Relaxed structures: Y4N2STe2

One point defect at a time was put into Y4N2STe2: Te vacancy; H interstitial. The perfect cell has 27 atoms. Its lattice was held, and the atoms relaxed.

A neutral Te vacancy in Y4N2STe2 (C2/m), 27-atom cell, spin-polarized, relaxed in r2SCAN:
26
Lattice="6.9399 6.0335 -0.0209 -6.9399 6.0335 0.0209 -0.0183 -6.0335 7.8283" pbc="T T T"
S -0.042 4.022 0.004
Y -1.656 2.003 1.095
Y 5.33 4.022 1.091
Y -1.656 6.041 1.095
Te 3.122 2.046 1.819
Te 3.122 5.999 1.819
Te -3.711 4.022 2.16
Y 0.858 -0.004 2.819
N -0.357 1.985 2.805
Y 0.799 4.022 2.831
N 6.574 4.022 2.787
N -0.357 6.06 2.805
Y 0.858 8.048 2.819
Y -0.837 -2.011 4.983
N 0.381 -0.011 5.004
Y -0.819 1.943 4.959
N -6.559 2.022 5.025
N 0.274 4.022 5.027
Y -0.819 6.102 4.959
Te -3.166 0.068 5.934
Te 3.774 1.943 5.913
Y 1.584 4.022 6.721
Y 1.601 -0.017 6.773
Y -5.339 2.029 6.794
S -0.028 2.012 7.812
S -0.028 6.032 7.812

A neutral Te vacancy in Y4N2STe2 (C2/m), 27-atom cell, spin-polarized, relaxed in PBEsol:
26
Lattice="6.8434 5.9613 -0.0714 -6.8434 5.9613 0.0714 -0.0753 -5.9613 7.7283" pbc="T T T"
Y 5.251 3.974 1.001
Y -1.638 1.99 1.059
Y -1.638 5.959 1.059
Te 3.094 2.019 1.8
Te 3.094 5.93 1.8
Te -3.63 3.974 2.235
N 6.487 3.974 2.69
Y 0.843 -0.001 2.78
N -0.343 1.966 2.758
Y 0.797 3.974 2.794
N -0.343 5.982 2.758
Y 0.843 7.949 2.78
Y -0.881 -1.987 4.915
N 0.313 -0.007 4.94
Y -0.875 1.928 4.881
Y -0.875 6.021 4.881
N -6.53 1.994 5.011
N 0.208 3.974 4.966
Te 3.65 1.931 5.79
Te -3.193 0.056 5.861
Y 1.513 0.007 6.706
Y 1.504 3.974 6.658
Y -5.331 1.98 6.778
S 6.752 0.002 7.637
S -0.104 -1.987 7.726
S -0.092 1.985 7.709

A neutral H interstitial in Y4N2STe2 (C2/m), 27-atom cell, spin-polarized, relaxed in r2SCAN:
28
Lattice="6.9399 6.0335 -0.0209 -6.9399 6.0335 0.0209 -0.0183 -6.0335 7.8283" pbc="T T T"
S -0.05 4.02 0.012
S -0.047 8.058 0.007
Y -1.748 2.05 1.077
Y 5.193 3.997 1.053
Y -1.719 6.039 1.084
Te 3.039 1.997 1.896
Te -3.902 4.052 1.919
Te 3.1 6.04 1.99
Y 0.682 0.01 2.65
N -0.466 2.005 2.816
Y 0.767 4.034 2.821
N 6.472 4.035 2.79
N -0.432 6.039 2.81
Y 0.766 8.046 2.822
H 1.522 -0.145 4.773
Y -0.857 -2.067 4.997
N 0.521 -0.015 5.024
N -6.61 2.019 5.031
Y -0.834 2.068 5.001
N 0.332 4.024 5.011
Y -0.887 6.039 4.984
Te -3.112 0.01 5.952
Te 3.743 1.998 5.958
Te -3.197 4.047 5.971
Y 1.616 4.043 6.747
Y -5.329 2.008 6.769
Y 1.651 0.01 7.03
S 6.832 0.007 7.776

A neutral H interstitial in Y4N2STe2 (C2/m), 27-atom cell, spin-polarized, relaxed in PBEsol:
28
Lattice="6.8434 5.9613 -0.0714 -6.8434 5.9613 0.0714 -0.0753 -5.9613 7.7283" pbc="T T T"
S -0.053 3.982 0.011
S -0.045 7.973 0.002
Y -1.727 2.034 1.046
Y 5.12 3.964 0.965
Y -1.696 5.978 1.05
Te 3.017 1.987 1.876
Te -3.831 4.015 1.953
Te 3.079 5.977 1.977
Y 0.687 0.023 2.614
N 6.389 3.991 2.692
N -0.449 1.99 2.775
Y 0.757 3.995 2.785
N -0.417 5.977 2.767
Y 0.757 7.962 2.787
H 1.427 -0.386 4.743
Y -0.921 -2.035 4.926
Y -0.857 2.03 4.938
Y -0.931 5.975 4.917
N 0.454 -0.034 4.959
N -6.583 2.005 5.023
N 0.268 3.984 4.953
Te 3.621 1.984 5.83
Te -3.146 0.028 5.877
Te -3.226 4.007 5.879
Y 1.54 4.008 6.683
Y -5.317 1.998 6.756
Y 1.578 0.026 6.95
S 6.674 0.019 7.62
